Relaxed structures: In0.1875Al0.0625Ga0.75As/In0.125Al0.1875Ga0.6875As0.75Sb0.25 on GaAs(001)

Each layer is strained to the substrate's lattice, and an alloy is one quasirandom cell.

Bulk In0.125Al0.1875Ga0.6875As0.75Sb0.25, strained in its (001) plane (3 Al, 12 As, 11 Ga, 2 In and 4 Sb atoms), relaxed in r2SCAN+rVV10:
32
Lattice="7.9917 0 0 0 7.9917 0 0 0 11.9689" pbc="T T T"
Al 7.963 0.015 0.496
Ga 4.024 0.003 0.567
In 7.97 3.968 0.746
Ga 4.042 3.978 0.76
Sb 1.973 0.108 2.117
Sb 6.018 0.011 2.224
As 2.092 3.886 2.231
As 5.925 3.977 2.32
Ga 2.023 2.055 3.837
Ga 5.98 2.078 3.826
In 1.903 5.94 3.755
Ga 6.041 5.909 3.754
As 4.014 2.047 5.294
As 7.983 2.046 5.259
Sb 4.067 5.978 5.374
As 7.869 5.952 5.355
Al 7.881 0.024 6.671
Ga 4.105 0.125 6.773
Al 7.973 3.976 6.795
Ga 3.996 3.903 6.887
Sb 1.996 0.014 8.234
As 6.01 0.033 8.259
As 1.976 3.97 8.261
As 6.004 3.967 8.261
Ga 5.987 2.012 9.694
Ga 2.032 5.901 9.75
Ga 5.973 5.982 9.669
Ga 2.014 2.079 9.783
As 7.963 1.974 11.082
As 7.978 6.009 11.09
As 4.035 2.046 11.184
As 4.022 5.936 11.196

A superlattice of the two layers (5 Al, 41 As, 34 Ga, 9 In and 7 Sb atoms), relaxed in r2SCAN:
96
Lattice="7.9917 0 0 0 7.9917 0 0 0 35.3894" pbc="T T T"
In 0.016 0.045 0.657
Ga 0.005 3.939 0.714
Ga 3.982 0.161 0.828
Ga 3.984 3.88 0.781
As 5.998 3.857 2.121
As 5.946 0.154 2.218
As 1.995 3.972 2.187
As 2.048 0.032 2.29
Ga 2.041 5.968 3.633
In 5.964 5.973 3.604
Ga 1.999 2.034 3.682
Ga 5.986 2.039 3.713
As 3.986 2.013 5.131
As 0.004 2.097 5.072
As 0.093 5.899 5.074
As 3.918 5.996 5.184
In 0.012 0 6.575
Ga 3.978 0.018 6.577
Al 0.018 4.001 6.569
Ga 3.982 3.993 6.561
As 2.012 3.991 7.985
As 5.983 4.003 7.962
As 2.09 0.005 8.098
As 5.9 7.989 8.076
Ga 2.032 2.033 9.429
Ga 5.959 2.034 9.429
Ga 2.034 5.959 9.436
Ga 5.958 5.959 9.436
As 0.013 2.075 10.775
As 0.004 5.913 10.791
As 3.982 2.02 10.878
As 3.993 5.972 10.893
In 0.029 0.007 12.326
Ga 3.982 0.005 12.27
Ga 0.031 3.984 12.27
Ga 3.982 3.989 12.307
As 6.004 3.934 13.644
As 2.007 3.997 13.748
As 5.876 0.07 13.753
As 2.13 7.973 13.844
Ga 5.935 2.04 15.142
Ga 2.056 2.016 15.192
Ga 2.053 5.955 15.232
In 5.96 5.959 15.244
As 7.97 1.955 16.466
As 4.019 2.056 16.673
As 0.112 6.023 16.676
As 3.907 5.925 16.82
Al 7.979 0.066 17.952
Ga 4.004 0.033 18.058
In 0.019 3.904 18.173
Ga 3.99 3.944 18.265
Sb 1.961 0.163 19.599
Sb 6.026 0.01 19.665
As 2.067 3.855 19.737
As 5.942 3.953 19.732
Ga 6.047 5.887 21.166
In 1.882 5.959 21.179
Ga 2.014 2.054 21.35
Ga 5.983 2.074 21.263
As 4.028 2.048 22.743
As 7.964 2.042 22.719
As 7.859 5.947 22.783
Sb 4.064 5.978 22.776
Al 7.873 0.012 24.098
Ga 4.111 0.113 24.193
Al 7.97 3.98 24.225
Ga 4 3.917 24.305
Sb 1.994 0.006 25.642
As 6.011 0.027 25.674
As 1.977 3.97 25.673
As 6.003 3.972 25.675
Ga 5.988 2.01 27.094
Ga 5.979 5.982 27.07
Ga 2.008 2.074 27.186
Ga 2.027 5.897 27.157
As 7.957 1.982 28.488
As 7.972 6.003 28.492
As 4.037 2.037 28.567
As 4.03 5.942 28.576
Al 7.963 0.012 29.848
Ga 4.036 7.991 29.918
Ga 4.053 3.982 30.077
In 7.942 3.974 30.13
Sb 1.981 0.091 31.449
As 2.115 3.902 31.529
Sb 6.024 0.005 31.577
As 5.882 3.982 31.692
Ga 2.045 2.073 33.104
In 1.943 5.922 33.085
Ga 6.01 5.921 33.126
Ga 5.951 2.063 33.177
As 0.031 2.118 34.486
As 3.965 2.011 34.626
As 7.894 5.868 34.637
Sb 4.054 6.026 34.779
